Relaxed surfaces of ZrTa3B4 (Pmm2)

Miller indices refer to the conventional cell with roughly a = 3.2 Å, b = 3.3 Å, c = 8.8 Å. A slab's termination, or an adsorbate's site, needn't be the most stable one. Unless it was free, the lattice is the bulk crystal's, which may come from another functional.

A (001) slab (4 B, 3 Ta and 1 Zr atoms), relaxed in RPBE with the first 4 atoms held:
8
Lattice="3.1931 0 0 0 3.3516 0 0 0 22.0335" pbc="T T F"
Zr 0 0 6.285
B 1.597 1.676 7.23
B 0 1.676 8.156
Ta 1.597 0 8.906
Ta 0 1.676 10.804
B 1.597 0 11.551
B 0 0 12.547
Ta 1.597 1.676 13.26

A (001) slab with O added as an adsorbate (16 B, 1 O, 12 Ta and 4 Zr atoms), relaxed in RPBE with the first 16 atoms held:
33
Lattice="0 6.7032 0 -6.3862 -3.3516 0 0 0 22.0335" pbc="T T F"
Zr -3.193 0 6.285
Zr 0 0 6.285
Zr -3.193 3.352 6.285
Zr 0 3.352 6.285
B -4.79 -1.676 7.23
B -4.79 1.676 7.23
B -1.597 1.676 7.23
B -1.597 5.027 7.23
B -3.193 -1.676 8.156
B -3.193 1.676 8.156
B 0 1.676 8.156
B 0 5.027 8.156
Ta -4.79 0 8.906
Ta -1.597 0 8.906
Ta -4.79 3.352 8.906
Ta -1.597 3.352 8.906
Ta -3.199 1.676 10.821
Ta 0 1.676 10.781
Ta -3.187 5.027 10.821
Ta 0 5.027 10.764
B -4.789 -0.012 11.516
B -1.597 0.012 11.516
B -1.597 3.34 11.516
B -4.789 3.363 11.516
B 0 3.397 12.465
B 0 6.658 12.465
B -3.193 0 12.607
B -3.193 3.352 12.607
Ta -4.804 1.676 13.188
Ta -1.583 5.027 13.188
Ta -4.936 -1.676 13.35
Ta -1.451 1.676 13.35
O 0 1.676 14.72

A (001) slab with O added as an adsorbate (16 B, 1 O, 12 Ta and 4 Zr atoms), relaxed in RPBE with the first 16 atoms held:
33
Lattice="0 6.7032 0 -6.3862 -3.3516 0 0 0 22.0335" pbc="T T F"
Ta -4.79 -1.676 6.32
Ta -4.79 1.676 6.32
Ta -1.597 1.676 6.32
Ta -1.597 5.027 6.32
B -3.193 0 7.03
B 0 0 7.03
B -3.193 3.352 7.03
B 0 3.352 7.03
B -4.79 0 8.032
B -1.597 0 8.032
B -4.79 3.352 8.032
B -1.597 3.352 8.032
Ta -3.193 -1.676 8.785
Ta -3.193 1.676 8.785
Ta 0 1.676 8.785
Ta 0 5.027 8.785
Ta -4.79 0.001 10.66
Ta -1.596 0.001 10.675
Ta -4.79 3.352 10.67
Ta -1.597 3.352 10.675
B -3.188 1.684 11.412
B -0.006 1.669 11.41
B -3.187 5.02 11.411
B -0.005 5.036 11.411
B -4.789 -1.654 12.31
B -4.789 1.654 12.309
B -1.598 1.677 12.372
B -1.596 5.028 12.372
Zr -6.376 0 13.244
Zr -3.203 0 13.244
Zr -6.272 3.352 13.392
Zr -3.307 3.353 13.394
O -4.791 3.353 14.796
